Relaxed structures from a DFT study of these cases:
- the reaction C4H12NOSi* + H2O → C4H13NOSi + OH* at a full inhibitor layer of bis(dimethylamino)dimethylsilane (bound by SiMe2(NMe2)2 + H* → SiC4H12N* + C2H7N; 2.3 per nm²) on hydroxylated monoclinic ZrO2(-111), with 4.5 bridging OH per nm²
- the reaction C4H12NSi* + H2O → C4H13NOSi + H* at a full inhibitor layer of bis(dimethylamino)dimethylsilane (bound by SiMe2(NMe2)2 + H* → SiC4H12N* + C2H7N; 2.3 per nm²) on hydroxylated monoclinic ZrO2(-111), with 4.5 bridging OH per nm²
- H2O adsorbed on a full inhibitor layer of bis(dimethylamino)dimethylsilane (bound by SiMe2(NMe2)2 + H* → SiC4H12N* + C2H7N; 2.3 per nm²) on hydroxylated monoclinic ZrO2(-111), with 4.5 bridging OH per nm²

They can include metastable forms and reference structures, such as a clean host or a free molecule. Learned potentials proposed many of the starting structures, and made any amorphous part.

A slab (C12H47N3O79Si3Zr36), relaxed in r2SCAN+rVV10 with the first 45 atoms held:
180
Lattice="11.9703 0 0 -4.9808 11.1149 0 0 0 30" pbc="T T F"
H 0.136 2.003 6.001
H 6.455 5.707 6.001
H 0.808 9.414 6
H 7.439 2.711 6.131
H 1.79 6.416 6.131
H -3.862 10.115 6.135
O -0.314 2.757 6.399
O 6.005 6.461 6.4
O 0.357 10.167 6.4
O 7.946 3.331 6.665
O 2.297 7.037 6.664
O -3.355 10.739 6.665
O 10.665 0.424 7.316
O 5.014 4.129 7.315
O -0.636 7.834 7.316
O 4.149 0.677 7.63
O 8.146 0.699 7.563
Zr 9.684 2.355 7.648
O -1.501 4.382 7.631
O 2.496 4.404 7.561
Zr 4.033 6.059 7.648
O -3.155 8.109 7.562
O 4.819 8.087 7.63
Zr -1.617 9.764 7.648
Zr 3.741 2.632 8.046
Zr -1.91 6.337 8.046
Zr 4.411 10.042 8.046
Zr 6.226 0.108 8.101
Zr 0.575 3.813 8.1
Zr 6.894 7.518 8.101
O 1.751 2.014 8.175
O 8.07 5.719 8.178
O 2.42 9.424 8.178
Zr 0.501 0.4 8.405
Zr 6.821 4.106 8.405
Zr 1.17 7.811 8.405
O 5.89 2.14 8.743
O 0.24 5.845 8.743
O 6.559 9.55 8.743
O -0.659 2.231 9.026
O 5.661 5.936 9.027
O 0.01 9.641 9.027
O 8.57 3.07 9.241
O 2.919 6.775 9.241
O -2.731 10.48 9.241
O 3.795 3.012 9.985
O -1.864 6.702 9.997
O 4.477 10.428 9.976
O 6.675 0.183 10.307
O 1.023 3.89 10.312
O 7.356 7.592 10.32
O 0.248 0.311 10.547
O 6.572 4.031 10.538
O 0.911 7.723 10.542
Zr 5.556 2.035 10.846
Zr 6.236 9.434 10.845
Zr -0.109 5.744 10.868
O 4.918 7.869 11.031
O 4.255 0.472 11.063
O -1.407 4.17 11.071
Zr -0.26 2.324 11.167
Zr 6.049 6.041 11.155
Zr 0.389 9.738 11.167
Zr 8.621 3.543 11.266
Zr 2.971 7.248 11.258
Zr -2.678 10.963 11.269
O 9.748 1.727 11.431
O 4.094 5.444 11.412
O -1.572 9.146 11.391
Zr 8.426 0.157 11.551
Zr 2.773 3.864 11.57
Zr -2.853 7.564 11.609
O 1.819 1.868 11.885
O 8.111 5.563 11.914
O 2.462 9.272 11.867
O 7.296 1.997 12.066
O 1.652 5.69 12.08
O -3.993 9.391 12.098
O 4.581 2.994 12.426
O 5.175 10.267 12.416
O -1.078 6.682 12.469
O -0.189 2.805 13.16
O 6.111 6.52 13.193
O 0.403 10.09 13.198
O 8.906 3.631 13.486
O 3.279 7.328 13.461
O -2.296 11.063 13.456
O 8.109 0.054 13.646
O 2.47 3.737 13.684
O -3.192 7.473 13.731
O 0.189 0.209 13.992
Zr 7.837 5.471 14.046
Zr 2.18 9.171 13.997
Zr 1.531 1.738 14.051
Zr 7.694 2.014 14.326
Zr 2.064 5.729 14.309
Zr -3.575 9.519 14.302
Zr 5.246 10.731 14.342
Zr 4.566 3.288 14.38
O 5.695 1.467 14.485
O 6.59 3.88 14.519
O 0.078 5.143 14.508
Zr -1.076 7.009 14.483
O 0.964 7.576 14.491
Zr -1.273 3.58 14.701
Zr 5.034 7.309 14.749
O 9.819 1.617 14.811
O 6.478 8.947 14.817
Zr -0.615 10.978 14.822
O 4.133 5.352 14.864
O -1.539 9.001 14.975
O 3.999 9.156 15.042
O -2.362 5.44 15.138
O 3.32 1.782 15.165
O 1.273 10.196 15.647
O 0.457 2.656 15.727
O 6.762 6.363 15.759
O -3.353 10.669 16.048
H 1.786 10.932 16.025
H 1.001 3.335 16.154
H 7.285 7.026 16.221
O 7.686 1.59 16.367
O 1.969 5.516 16.435
H 0.475 6.248 16.714
O -0.42 6.695 16.77
H 11.137 0.644 16.851
H 5.41 4.63 16.938
H 2.109 8.117 16.949
H 4.825 10.556 16.863
H 4.105 3.421 16.971
H 7.822 4.226 17.06
H -1.026 6.012 17.08
N 9.705 3.281 17.3
N 4.004 7.206 17.257
H -2.523 7.961 17.331
H 3.406 9.24 17.305
N -0.934 10.783 17.344
C 10.216 0.334 17.353
Si 8.9 1.672 17.431
H 5.403 1.29 17.49
C 4.515 4.304 17.47
H 9.123 5.321 17.48
Si 3.196 5.624 17.5
C 3.008 8.258 17.549
H -0.214 8.799 17.546
Si -2.693 10.428 17.492
H 3.686 1.722 17.59
C 8.724 4.322 17.666
C 4.426 0.986 17.883
H 5.653 8.367 17.868
H -0.416 2.569 18.032
H 5.882 6.616 18.041
C -2.963 8.662 18.043
C -0.105 9.769 18.023
H 0.942 10.064 17.973
H -0.567 4.32 18.053
C 5.161 7.427 18.14
H 7.927 8.491 18.083
C -1.114 3.383 18.212
H 1.525 1.481 18.43
H 5.502 11.109 18.358
H 4.797 3.974 18.475
H 2.728 8.245 18.611
H 8.448 4.253 18.727
C 1.589 0.454 18.795
H 4.491 0.965 18.979
H -2.558 8.435 19.031
H 0.584 0.137 19.076
C 8.126 1.533 19.134
H -0.385 9.691 19.084
C 2.411 5.581 19.202
H 4.856 7.508 19.193
H 7.752 0.511 19.262
H 7.273 2.203 19.255
H -1.426 3.368 19.266
H 1.544 6.241 19.28
H 2.064 4.561 19.4
H 2.201 0.454 19.701
H 8.831 1.72 19.948
H 3.11 5.838 20.002

A slab (C12H47N3O79Si3Zr36), relaxed in r2SCAN+rVV10 with the first 45 atoms held:
180
Lattice="11.9703 0 0 -4.9808 11.1149 0 0 0 30" pbc="T T F"
H 0.136 2.003 6.001
H 6.455 5.707 6.001
H 0.808 9.414 6
H 7.439 2.711 6.131
H 1.79 6.416 6.131
H -3.862 10.115 6.135
O -0.314 2.757 6.399
O 6.005 6.461 6.4
O 0.357 10.167 6.4
O 7.946 3.331 6.665
O 2.297 7.037 6.664
O -3.355 10.739 6.665
O 10.665 0.424 7.316
O 5.014 4.129 7.315
O -0.636 7.834 7.316
O 4.149 0.677 7.63
O 8.146 0.699 7.563
Zr 9.684 2.355 7.648
O -1.501 4.382 7.631
O 2.496 4.404 7.561
Zr 4.033 6.059 7.648
O -3.155 8.109 7.562
O 4.819 8.087 7.63
Zr -1.617 9.764 7.648
Zr 3.741 2.632 8.046
Zr -1.91 6.337 8.046
Zr 4.411 10.042 8.046
Zr 6.226 0.108 8.101
Zr 0.575 3.813 8.1
Zr 6.894 7.518 8.101
O 1.751 2.014 8.175
O 8.07 5.719 8.178
O 2.42 9.424 8.178
Zr 0.501 0.4 8.405
Zr 6.821 4.106 8.405
Zr 1.17 7.811 8.405
O 5.89 2.14 8.743
O 0.24 5.845 8.743
O 6.559 9.55 8.743
O -0.659 2.231 9.026
O 5.661 5.936 9.027
O 0.01 9.641 9.027
O 8.57 3.07 9.241
O 2.919 6.775 9.241
O -2.731 10.48 9.241
O 3.795 3.012 9.984
O -1.863 6.704 9.998
O 4.477 10.427 9.976
O 6.673 0.182 10.305
O 1.023 3.891 10.313
O 7.357 7.593 10.32
O 0.249 0.311 10.547
O 6.572 4.031 10.539
O 0.912 7.723 10.541
Zr 5.555 2.033 10.846
Zr 6.237 9.435 10.846
Zr -0.11 5.745 10.87
O 4.918 7.871 11.028
O 4.254 0.471 11.067
O -1.408 4.171 11.07
Zr -0.262 2.327 11.17
Zr 6.05 6.043 11.152
Zr 0.39 9.738 11.164
Zr 8.621 3.541 11.267
Zr 2.972 7.249 11.257
Zr -2.68 10.959 11.27
O 9.748 1.726 11.426
O 4.094 5.443 11.409
O -1.57 9.146 11.392
Zr 8.426 0.157 11.551
Zr 2.774 3.866 11.568
Zr -2.852 7.566 11.613
O 1.82 1.866 11.884
O 8.115 5.564 11.909
O 2.462 9.273 11.866
O 7.293 1.991 12.063
O 1.652 5.692 12.082
O -3.994 9.392 12.099
O 4.579 2.989 12.425
O 5.181 10.275 12.418
O -1.073 6.683 12.474
O -0.191 2.809 13.162
O 6.112 6.523 13.184
O 0.406 10.095 13.197
O 8.902 3.615 13.479
O 3.287 7.33 13.458
O -2.3 11.05 13.469
O 8.108 0.053 13.647
O 2.472 3.742 13.682
O -3.187 7.481 13.733
O 0.198 0.207 14.027
Zr 1.527 1.747 14.04
Zr 7.832 5.463 14.034
Zr 2.185 9.169 13.995
Zr 7.698 2.012 14.328
Zr 2.071 5.731 14.31
Zr -3.573 9.512 14.321
Zr 5.246 10.73 14.346
Zr 4.565 3.287 14.378
O 5.693 1.464 14.494
O 6.586 3.876 14.507
O 0.086 5.149 14.539
Zr -1.075 6.995 14.493
O 0.971 7.576 14.48
Zr -1.278 3.586 14.722
Zr 5.04 7.312 14.743
O 9.82 1.614 14.81
O 6.473 8.94 14.802
Zr -0.609 10.98 14.811
O 4.139 5.351 14.859
O -1.52 8.992 15.008
O 3.998 9.158 15.047
O -2.368 5.429 15.088
O 3.312 1.775 15.158
O 0.468 2.651 15.718
O 6.763 6.358 15.748
O 1.272 10.189 15.653
H 1.788 10.926 16.024
O -3.389 10.576 16.114
H 1.003 3.327 16.16
H 7.295 7.005 16.224
O 7.692 1.609 16.371
O 2.001 5.516 16.441
H 0.495 6.176 16.722
O -0.418 6.585 16.782
H 11.143 0.658 16.86
H 5.455 4.636 16.921
H 2.152 8.121 16.927
H 4.823 10.581 16.881
H 4.158 3.417 16.966
H 7.882 4.308 17.002
N 9.741 3.308 17.247
N 4.035 7.206 17.258
H -2.491 7.853 17.302
H 3.438 9.239 17.324
C 10.219 0.36 17.365
Si 8.919 1.715 17.423
H 9.242 5.353 17.425
H -0.349 7.315 17.405
N -0.949 10.818 17.366
H 5.266 1.412 17.52
C 4.564 4.305 17.457
Si 3.237 5.617 17.494
C 3.036 8.254 17.549
H 0.043 8.971 17.471
Si -2.682 10.338 17.53
H 3.521 1.73 17.574
C 8.786 4.381 17.607
C 4.303 1.052 17.898
H 5.693 8.365 17.854
H -0.368 2.617 17.984
H -0.561 4.38 17.976
H 5.91 6.615 18.046
C -0.03 9.892 18.043
C 5.195 7.431 18.137
C -2.844 8.55 18.065
H 0.972 10.319 18.072
C -1.07 3.429 18.156
H 8.058 8.361 18.216
H 10.483 0.031 18.374
H 4.852 3.981 18.462
H 1.409 1.305 18.568
H 2.74 8.228 18.607
H 8.505 4.312 18.667
C 1.554 0.271 18.886
H 4.342 1.052 18.995
H -2.349 8.307 19.009
C 8.154 1.622 19.135
H -0.345 9.687 19.076
H 7.292 2.285 19.235
H -1.386 3.416 19.208
C 2.469 5.555 19.205
H 4.891 7.525 19.189
H -4.402 10.985 19.167
H 7.797 0.599 19.299
H 1.602 6.211 19.309
H 2.123 4.533 19.394
H 2.177 0.276 19.785
H 8.859 1.847 19.939
H 3.179 5.803 19.998

A slab (C12H45N3O78Si3Zr36), relaxed in r2SCAN+rVV10 with the first 45 atoms held:
177
Lattice="11.9703 0 0 -4.9808 11.1149 0 0 0 30" pbc="T T F"
H 0.136 2.003 6.001
H 6.455 5.707 6.001
H 0.808 9.414 6
H 7.439 2.711 6.131
H 1.79 6.416 6.131
H -3.862 10.115 6.135
O -0.314 2.757 6.399
O 6.005 6.461 6.4
O 0.357 10.167 6.4
O 7.946 3.331 6.665
O 2.297 7.037 6.664
O -3.355 10.739 6.665
O 10.665 0.424 7.316
O 5.014 4.129 7.315
O -0.636 7.834 7.316
O 4.149 0.677 7.63
O 8.146 0.699 7.563
Zr 9.684 2.355 7.648
O -1.501 4.382 7.631
O 2.496 4.404 7.561
Zr 4.033 6.059 7.648
O -3.155 8.109 7.562
O 4.819 8.087 7.63
Zr -1.617 9.764 7.648
Zr 3.741 2.632 8.046
Zr -1.91 6.337 8.046
Zr 4.411 10.042 8.046
Zr 6.226 0.108 8.101
Zr 0.575 3.813 8.1
Zr 6.894 7.518 8.101
O 1.751 2.014 8.175
O 8.07 5.719 8.178
O 2.42 9.424 8.178
Zr 0.501 0.4 8.405
Zr 6.821 4.106 8.405
Zr 1.17 7.811 8.405
O 5.89 2.14 8.743
O 0.24 5.845 8.743
O 6.559 9.55 8.743
O -0.659 2.231 9.026
O 5.661 5.936 9.027
O 0.01 9.641 9.027
O 8.57 3.07 9.241
O 2.919 6.775 9.241
O -2.731 10.48 9.241
O 3.792 3.011 9.987
O -1.861 6.697 9.99
O 4.475 10.433 9.977
O 6.676 0.18 10.312
O 1.026 3.886 10.309
O 7.348 7.595 10.312
O 0.248 0.316 10.546
O 6.571 4.03 10.537
O 0.912 7.72 10.541
Zr 5.556 2.038 10.848
Zr -0.091 5.73 10.848
Zr 6.225 9.439 10.843
O 4.91 7.868 11.028
O 4.261 0.47 11.066
O -1.402 4.171 11.073
Zr -0.258 2.324 11.186
Zr 6.041 6.039 11.153
Zr 0.388 9.736 11.17
Zr 8.625 3.541 11.266
Zr 2.965 7.242 11.269
Zr -2.678 10.977 11.269
O 9.752 1.724 11.444
O 4.092 5.444 11.42
O -1.576 9.148 11.384
Zr 8.423 0.154 11.559
Zr 2.77 3.861 11.587
Zr -2.87 7.576 11.572
O 1.818 1.873 11.898
O 8.115 5.562 11.898
O 2.457 9.268 11.879
O 7.302 1.999 12.067
O 1.642 5.683 12.089
O -3.996 9.402 12.083
O 4.58 2.99 12.426
O -1.065 6.699 12.433
O 5.164 10.253 12.418
O -0.178 2.835 13.176
O 6.128 6.548 13.179
O 0.392 10.052 13.215
O -2.273 11.062 13.439
O 8.923 3.643 13.496
O 3.253 7.322 13.483
O 8.109 0.051 13.656
O 2.473 3.734 13.7
O -3.191 7.488 13.675
O 0.183 0.215 13.931
Zr 7.843 5.483 14.031
Zr 2.181 9.164 14.017
Zr 1.536 1.731 14.086
Zr 7.705 2.019 14.332
Zr -3.574 9.525 14.268
Zr 5.252 10.736 14.342
Zr 4.579 3.29 14.382
Zr 2.064 5.714 14.376
Zr -1.076 7.015 14.384
O 5.708 1.458 14.484
O 6.605 3.884 14.497
O 0.062 5.187 14.566
O 0.957 7.576 14.589
Zr -1.27 3.6 14.726
Zr 5.04 7.303 14.747
O 9.833 1.617 14.807
O 4.188 5.353 14.82
O 6.504 8.971 14.841
Zr -0.618 10.979 14.827
O -1.566 8.975 14.997
O 4.014 9.152 15.049
O -2.348 5.501 15.111
O 3.348 1.785 15.18
O 0.476 2.683 15.727
O 6.78 6.378 15.74
O 1.287 10.206 15.66
O -3.292 10.814 15.937
H 1.804 10.948 16.018
H 1.015 3.379 16.142
H 7.295 7.046 16.205
O 7.712 1.632 16.376
O 2.081 5.275 16.409
H 11.14 0.664 16.838
H 5.545 4.584 16.854
H 2.079 7.915 16.901
H 4.801 10.604 16.913
H 4.311 3.3 16.96
H 7.839 4.294 16.973
N 9.73 3.355 17.225
N 4.011 7.1 17.22
H -0.531 8.61 17.274
H 3.322 9.103 17.273
N -0.927 10.691 17.322
C 10.228 0.382 17.372
Si 8.936 1.747 17.43
C 4.686 4.221 17.42
H 9.161 5.386 17.384
Si -2.722 10.631 17.429
Si 3.289 5.465 17.466
C 2.964 8.102 17.509
H -2.895 8.152 17.488
H 5.685 0.91 17.585
C 8.741 4.399 17.576
H 4.083 1.636 17.748
H 0.805 9.615 17.826
H -0.561 4.484 17.854
H 5.583 8.348 17.854
C -0.273 9.486 17.869
C 4.67 0.752 17.963
H -0.361 2.733 17.981
H 5.915 6.613 18.016
H 1.818 1.855 18.105
C -1.071 3.546 18.106
C 5.147 7.378 18.115
C -3.265 8.975 18.106
H 7.612 8.953 18.083
H 10.512 0.064 18.38
H 5.021 3.93 18.42
C 1.704 0.876 18.577
H 8.465 4.333 18.637
H 2.676 8.069 18.568
H 0.649 0.75 18.825
H -0.568 9.32 18.913
H 4.725 0.629 19.053
C 8.188 1.663 19.147
H -2.952 8.788 19.136
H -1.373 3.605 19.161
C 2.538 5.381 19.181
H 4.829 7.433 19.166
H 7.835 0.641 19.323
H 7.327 2.325 19.255
H 1.647 6.005 19.274
H 2.231 4.348 19.372
H 2.267 0.877 19.513
H 8.905 1.896 19.938
H 3.238 5.657 19.974

A slab (C8H34N2O78Si2Zr36), relaxed in r2SCAN+rVV10 with the first 45 atoms held:
160
Lattice="11.9703 0 0 -4.9808 11.1149 0 0 0 30" pbc="T T F"
H 0.136 2.003 6.001
H 6.455 5.707 6.001
H 0.808 9.414 6
H 7.439 2.711 6.131
H 1.79 6.416 6.131
H -3.862 10.115 6.135
O -0.314 2.757 6.399
O 6.005 6.461 6.4
O 0.357 10.167 6.4
O 7.946 3.331 6.665
O 2.297 7.037 6.664
O -3.355 10.739 6.665
O 10.665 0.424 7.316
O 5.014 4.129 7.315
O -0.636 7.834 7.316
O 4.149 0.677 7.63
O 8.146 0.699 7.563
Zr 9.684 2.355 7.648
O -1.501 4.382 7.631
O 2.496 4.404 7.561
Zr 4.033 6.059 7.648
O -3.155 8.109 7.562
O 4.819 8.087 7.63
Zr -1.617 9.764 7.648
Zr 3.741 2.632 8.046
Zr -1.91 6.337 8.046
Zr 4.411 10.042 8.046
Zr 6.226 0.108 8.101
Zr 0.575 3.813 8.1
Zr 6.894 7.518 8.101
O 1.751 2.014 8.175
O 8.07 5.719 8.178
O 2.42 9.424 8.178
Zr 0.501 0.4 8.405
Zr 6.821 4.106 8.405
Zr 1.17 7.811 8.405
O 5.89 2.14 8.743
O 0.24 5.845 8.743
O 6.559 9.55 8.743
O -0.659 2.231 9.026
O 5.661 5.936 9.027
O 0.01 9.641 9.027
O 8.57 3.07 9.241
O 2.919 6.775 9.241
O -2.731 10.48 9.241
O 3.794 3.012 9.988
O -1.864 6.697 9.989
O 4.475 10.435 9.981
O 6.678 0.178 10.317
O 1.021 3.885 10.307
O 7.349 7.595 10.309
O 0.247 0.318 10.548
O 6.574 4.026 10.533
O 0.911 7.724 10.539
Zr 6.221 9.439 10.845
Zr 5.555 2.037 10.851
Zr -0.093 5.732 10.851
O 4.913 7.866 11.022
O 4.263 0.475 11.069
O -1.404 4.171 11.081
Zr 6.046 6.029 11.121
Zr -0.256 2.324 11.192
Zr 0.388 9.735 11.175
Zr 8.628 3.536 11.269
Zr 2.96 7.243 11.271
Zr -2.68 10.988 11.27
O 4.098 5.446 11.419
O -1.579 9.155 11.382
O 9.752 1.718 11.452
Zr 8.421 0.145 11.57
Zr 2.766 3.869 11.585
Zr -2.868 7.581 11.571
O 1.818 1.885 11.904
O 8.113 5.559 11.905
O 2.455 9.264 11.892
O 7.303 1.994 12.074
O 1.637 5.686 12.076
O -3.998 9.404 12.082
O 4.594 3.013 12.429
O -1.07 6.718 12.431
O 5.149 10.226 12.434
O 6.131 6.544 13.148
O -0.178 2.837 13.18
O 0.393 10.048 13.218
O -2.274 11.072 13.426
O 8.915 3.647 13.508
O 3.256 7.301 13.466
O 8.109 0.037 13.677
O 2.502 3.772 13.691
O -3.197 7.495 13.678
O 0.162 0.222 13.907
Zr 7.855 5.482 14.044
Zr 2.182 9.152 14.041
Zr 1.515 1.739 14.109
Zr 7.702 2.019 14.334
Zr -3.573 9.546 14.258
Zr 4.574 3.316 14.383
Zr 2.034 5.715 14.414
Zr -1.088 7.032 14.386
Zr 5.243 10.726 14.36
O 5.7 1.481 14.471
O 6.595 3.903 14.511
O 0.032 5.202 14.509
Zr 5.069 7.289 14.65
O 0.949 7.579 14.599
Zr -1.269 3.601 14.737
O 9.83 1.612 14.801
O 6.507 8.981 14.821
Zr -0.619 11.002 14.814
O 4.156 5.418 15.021
O -1.586 9.001 15.014
O -2.353 5.514 15.122
O 4.004 9.096 15.106
O 3.354 1.824 15.154
O 0.473 2.724 15.721
O 6.748 6.407 15.741
O 1.273 10.208 15.66
O -3.292 10.934 15.878
H 1.797 10.932 16.041
H 1.012 3.462 16.105
H 7.261 7.088 16.188
O 7.696 1.625 16.369
O 1.85 5.045 16.366
H 11.091 0.622 16.819
H 2.705 5.006 16.805
H 7.795 4.285 16.969
H 4.735 10.577 16.965
N 9.697 3.352 17.213
N -0.935 10.889 17.282
C 10.188 0.364 17.381
Si 8.913 1.744 17.433
H 9.117 5.38 17.371
H -0.539 8.814 17.418
Si -2.734 10.797 17.386
H 5.681 1.101 17.514
H 4.093 1.882 17.483
H -2.883 8.315 17.467
C 8.702 4.393 17.565
C 4.641 1.011 17.837
H -0.599 4.489 17.848
C -0.28 9.736 17.936
H 0.801 9.85 17.887
H -0.39 2.744 17.964
H 7.598 9.111 18.005
H 1.808 2.023 18.077
C -1.105 3.55 18.096
C -3.279 9.142 18.065
H 10.499 0.077 18.39
C 1.682 1.037 18.527
H 8.434 4.328 18.627
H 0.626 0.91 18.77
H 4.621 1 18.934
H -0.58 9.663 18.989
C 8.162 1.671 19.148
H -2.998 8.969 19.105
H -1.41 3.6 19.15
H 7.815 0.65 19.334
H 7.301 2.331 19.257
H 2.24 1.014 19.467
H 8.881 1.913 19.936

A slab (C8H34N2O78Si2Zr36), relaxed in r2SCAN+rVV10 with the first 45 atoms held:
160
Lattice="11.9703 0 0 -4.9808 11.1149 0 0 0 30" pbc="T T F"
H 0.136 2.003 6.001
H 6.455 5.707 6.001
H 0.808 9.414 6
H 7.439 2.71 6.131
H 1.79 6.416 6.131
H -3.862 10.115 6.135
O -0.314 2.757 6.399
O 6.005 6.461 6.4
O 0.357 10.167 6.4
O 7.946 3.331 6.665
O 2.297 7.037 6.664
O -3.355 10.739 6.665
O 10.665 0.424 7.316
O 5.014 4.129 7.315
O -0.636 7.834 7.316
O 4.15 0.677 7.63
O 8.146 0.699 7.563
Zr 9.684 2.355 7.648
O -1.501 4.382 7.631
O 2.496 4.404 7.561
Zr 4.033 6.059 7.648
O -3.154 8.109 7.562
O 4.819 8.087 7.63
Zr -1.617 9.764 7.648
Zr 3.741 2.632 8.046
Zr -1.91 6.337 8.046
Zr 4.411 10.042 8.046
Zr 6.226 0.108 8.101
Zr 0.575 3.813 8.1
Zr 6.894 7.518 8.101
O 1.75 2.014 8.175
O 8.07 5.719 8.178
O 2.42 9.424 8.178
Zr 0.501 0.4 8.405
Zr 6.821 4.106 8.405
Zr 1.17 7.811 8.405
O 5.89 2.14 8.743
O 0.24 5.845 8.743
O 6.559 9.55 8.743
O -0.659 2.231 9.026
O 5.661 5.936 9.027
O 0.01 9.641 9.027
O 8.57 3.07 9.241
O 2.919 6.775 9.241
O -2.731 10.48 9.241
O 3.794 3.009 9.989
O -1.864 6.698 9.989
O 4.474 10.435 9.98
O 6.676 0.178 10.317
O 1.022 3.885 10.308
O 7.35 7.595 10.307
O 0.247 0.318 10.549
O 6.575 4.026 10.533
O 0.911 7.724 10.539
Zr 6.222 9.439 10.846
Zr 5.555 2.036 10.85
Zr -0.093 5.733 10.852
O 4.912 7.868 11.023
O 4.262 0.475 11.077
O -1.404 4.172 11.081
Zr 6.048 6.03 11.119
Zr -0.256 2.324 11.188
Zr 0.388 9.734 11.177
Zr 8.627 3.537 11.269
Zr 2.96 7.242 11.269
Zr -2.681 10.982 11.274
O 9.75 1.721 11.449
O 4.099 5.447 11.416
O -1.579 9.153 11.381
Zr 8.42 0.147 11.568
Zr 2.768 3.872 11.586
Zr -2.868 7.58 11.574
O 1.819 1.882 11.906
O 8.116 5.56 11.903
O 2.456 9.261 11.893
O 7.3 1.994 12.075
O 1.639 5.687 12.076
O -3.998 9.4 12.085
O 4.602 3.02 12.431
O -1.068 6.719 12.433
O 5.149 10.238 12.428
O 6.141 6.547 13.137
O -0.18 2.832 13.175
O 0.392 10.044 13.219
O -2.285 11.06 13.435
O 8.896 3.649 13.506
O 3.263 7.295 13.471
O 8.106 0.037 13.673
O 2.506 3.772 13.692
O -3.195 7.485 13.684
O 0.163 0.218 13.935
Zr 7.861 5.492 14.044
Zr 2.179 9.15 14.042
Zr 1.511 1.736 14.1
Zr 7.699 2.017 14.34
Zr -3.576 9.532 14.28
Zr 4.571 3.303 14.385
Zr 2.04 5.71 14.425
Zr -1.083 7.023 14.391
Zr 5.233 10.724 14.355
O 5.696 1.477 14.472
O 0.039 5.194 14.507
O 6.599 3.899 14.576
Zr 5.075 7.309 14.632
O 0.955 7.572 14.603
Zr -1.27 3.596 14.733
O 9.824 1.616 14.793
O 6.484 8.959 14.753
Zr -0.625 10.99 14.82
O 4.161 5.408 15.045
O -1.57 8.991 15.009
O -2.345 5.495 15.117
O 3.994 9.109 15.111
O 3.344 1.813 15.153
O 0.47 2.718 15.715
O 6.701 6.387 15.74
O 1.272 10.207 15.657
O -3.293 10.88 15.91
H 1.798 10.928 16.042
H 1.008 3.454 16.103
H 6.352 5.605 16.184
O 7.706 1.601 16.373
O 1.841 5.037 16.375
H 11.115 0.607 16.791
H 2.693 4.997 16.819
H 4.766 10.552 16.946
H 7.78 4.181 16.997
N 9.704 3.33 17.214
H 9.063 5.351 17.326
N -0.924 10.883 17.29
C 10.216 0.343 17.358
Si 8.934 1.713 17.427
H -0.504 8.814 17.432
Si -2.724 10.765 17.416
H 5.68 1.113 17.507
H 4.082 1.877 17.483
H -2.875 8.283 17.538
C 8.695 4.355 17.566
C 4.642 1.013 17.836
H -0.604 4.487 17.845
C -0.251 9.74 17.944
H 0.828 9.866 17.888
H -0.375 2.745 17.96
H 1.794 2.003 18.056
C -1.099 3.543 18.094
C -3.237 9.123 18.135
H 7.639 9.081 18.113
H 10.537 0.054 18.362
C 1.687 1.026 18.532
H 8.453 4.312 18.635
H 0.636 0.89 18.788
H 4.629 1.007 18.933
H -0.544 9.668 18.999
C 8.196 1.626 19.148
H -1.402 3.589 19.149
H -2.918 8.972 19.168
H 7.839 0.606 19.323
H 7.343 2.293 19.274
H 2.253 1.035 19.467
H 8.925 1.849 19.932
